Relaxed structures from a DFT study of BC adsorbed on Ru(10-15)

They can include metastable forms and reference structures, such as a clean host or a free molecule. Learned potentials proposed many of the starting structures, and made any amorphous part.

A slab (BCRu80), relaxed in rev-vdW-DF2 with the first 40 atoms held:
82
Lattice="12.5651 0 0 -1.1695 10.7792 0 0 0 20" pbc="T T F"
Ru 6.883 0.747 6
Ru 6.591 3.442 6
Ru 6.299 6.136 6
Ru 6.006 8.831 6
Ru 0.308 0.034 6.134
Ru 0.016 2.728 6.134
Ru -0.276 5.423 6.134
Ru -0.569 8.118 6.134
Ru 4.544 1.856 6.803
Ru 4.252 4.551 6.803
Ru 3.96 7.246 6.803
Ru 3.667 9.941 6.803
Ru 10.535 1.143 6.937
Ru 10.242 3.838 6.937
Ru 9.95 6.533 6.937
Ru 9.657 9.227 6.937
Ru 2.498 0.271 7.607
Ru 2.205 2.966 7.607
Ru 1.913 5.661 7.607
Ru 1.621 8.355 7.607
Ru 8.196 2.252 7.741
Ru 7.903 4.947 7.741
Ru 7.611 7.642 7.741
Ru 7.318 10.337 7.741
Ru 0.159 1.381 8.411
Ru -0.134 4.075 8.411
Ru -0.426 6.77 8.411
Ru -0.718 9.465 8.411
Ru 6.149 0.667 8.544
Ru 5.857 3.362 8.544
Ru 5.564 6.057 8.544
Ru 5.272 8.752 8.544
Ru 10.385 2.49 9.214
Ru 10.092 5.185 9.214
Ru 9.8 7.88 9.214
Ru 9.508 10.574 9.214
Ru 3.81 1.777 9.348
Ru 3.518 4.471 9.348
Ru 3.225 7.166 9.348
Ru 2.933 9.861 9.348
Ru 8.347 0.911 10.024
Ru 8.031 3.598 9.994
Ru 7.765 6.291 10.025
Ru 7.476 8.991 10.011
Ru 1.767 0.184 10.102
Ru 1.482 2.884 10.117
Ru 1.187 5.585 10.114
Ru 0.888 8.283 10.103
Ru 5.994 2.01 10.794
Ru 5.701 4.713 10.794
Ru 5.413 7.415 10.794
Ru 5.123 10.09 10.794
Ru 11.089 9.383 10.944
Ru 11.974 1.315 10.954
Ru 11.699 3.995 10.951
Ru 11.393 6.673 10.954
Ru 3.924 0.416 11.636
Ru 3.634 3.124 11.634
Ru 3.344 5.818 11.636
Ru 3.051 8.514 11.635
Ru 9.043 7.792 11.744
Ru 8.75 10.499 11.742
Ru 9.653 2.367 11.765
Ru 9.352 5.148 11.762
Ru 1.651 1.504 12.311
Ru 1.318 4.235 12.325
Ru 1.055 6.967 12.311
Ru 0.698 9.618 12.318
Ru 7.519 0.782 12.478
Ru 6.929 6.241 12.477
Ru 6.678 8.905 12.471
Ru 7.131 3.501 12.581
Ru 11.996 2.658 13.129
Ru 11.698 5.367 13.131
Ru 11.325 8.044 13.089
Ru 11.034 10.742 13.089
Ru 5.274 1.917 13.242
C 8.896 3.693 13.25
Ru 4.979 4.65 13.244
Ru 4.719 7.339 13.231
Ru 4.431 10.015 13.232
B 10.322 3.842 13.573

A slab (BCRu80), relaxed in rev-vdW-DF2 with the first 40 atoms held:
82
Lattice="12.5651 0 0 -1.1695 10.7792 0 0 0 20" pbc="T T F"
Ru 6.883 0.747 6
Ru 6.591 3.442 6
Ru 6.299 6.136 6
Ru 6.006 8.831 6
Ru 0.308 0.034 6.134
Ru 0.016 2.728 6.134
Ru -0.276 5.423 6.134
Ru -0.569 8.118 6.134
Ru 4.544 1.856 6.803
Ru 4.252 4.551 6.803
Ru 3.96 7.246 6.803
Ru 3.667 9.941 6.803
Ru 10.535 1.143 6.937
Ru 10.242 3.838 6.937
Ru 9.95 6.533 6.937
Ru 9.657 9.227 6.937
Ru 2.498 0.271 7.607
Ru 2.205 2.966 7.607
Ru 1.913 5.661 7.607
Ru 1.621 8.355 7.607
Ru 8.196 2.252 7.741
Ru 7.903 4.947 7.741
Ru 7.611 7.642 7.741
Ru 7.318 10.337 7.741
Ru 0.159 1.381 8.411
Ru -0.134 4.075 8.411
Ru -0.426 6.77 8.411
Ru -0.718 9.465 8.411
Ru 6.149 0.667 8.544
Ru 5.857 3.362 8.544
Ru 5.564 6.057 8.544
Ru 5.272 8.752 8.544
Ru 10.385 2.49 9.214
Ru 10.092 5.185 9.214
Ru 9.8 7.88 9.214
Ru 9.508 10.574 9.214
Ru 3.81 1.777 9.348
Ru 3.518 4.471 9.348
Ru 3.225 7.166 9.348
Ru 2.933 9.861 9.348
Ru 8.352 0.902 10.027
Ru 8.061 3.601 10.011
Ru 7.765 6.302 10.027
Ru 7.447 8.988 10.007
Ru 1.772 0.195 10.118
Ru 1.473 2.892 10.105
Ru 1.182 5.575 10.104
Ru 0.897 8.274 10.12
Ru 6.002 2.025 10.796
Ru 5.712 4.701 10.798
Ru 5.408 7.393 10.787
Ru 5.112 10.108 10.787
Ru 11.102 9.384 10.933
Ru 11.981 1.286 10.956
Ru 11.673 3.994 10.952
Ru 11.393 6.703 10.956
Ru 3.926 0.425 11.644
Ru 3.637 3.124 11.638
Ru 3.341 5.806 11.641
Ru 3.046 8.515 11.636
Ru 9.629 2.407 11.742
Ru 9.337 5.105 11.74
Ru 9.063 7.773 11.743
Ru 8.765 10.522 11.739
Ru 1.639 1.573 12.312
Ru 1.284 4.229 12.322
Ru 1.064 6.896 12.313
Ru 0.718 9.621 12.326
Ru 7.527 0.835 12.478
Ru 7.268 3.516 12.473
Ru 6.943 6.19 12.48
Ru 6.567 8.893 12.563
Ru 11.924 2.647 13.094
Ru 11.631 5.361 13.094
Ru 11.344 8.056 13.127
Ru 11.048 10.734 13.13
Ru 5.309 1.947 13.231
Ru 5.021 4.627 13.233
Ru 4.698 7.31 13.238
Ru 4.404 10.039 13.241
B 8.343 9.088 13.438
C 9.8 9.237 13.611
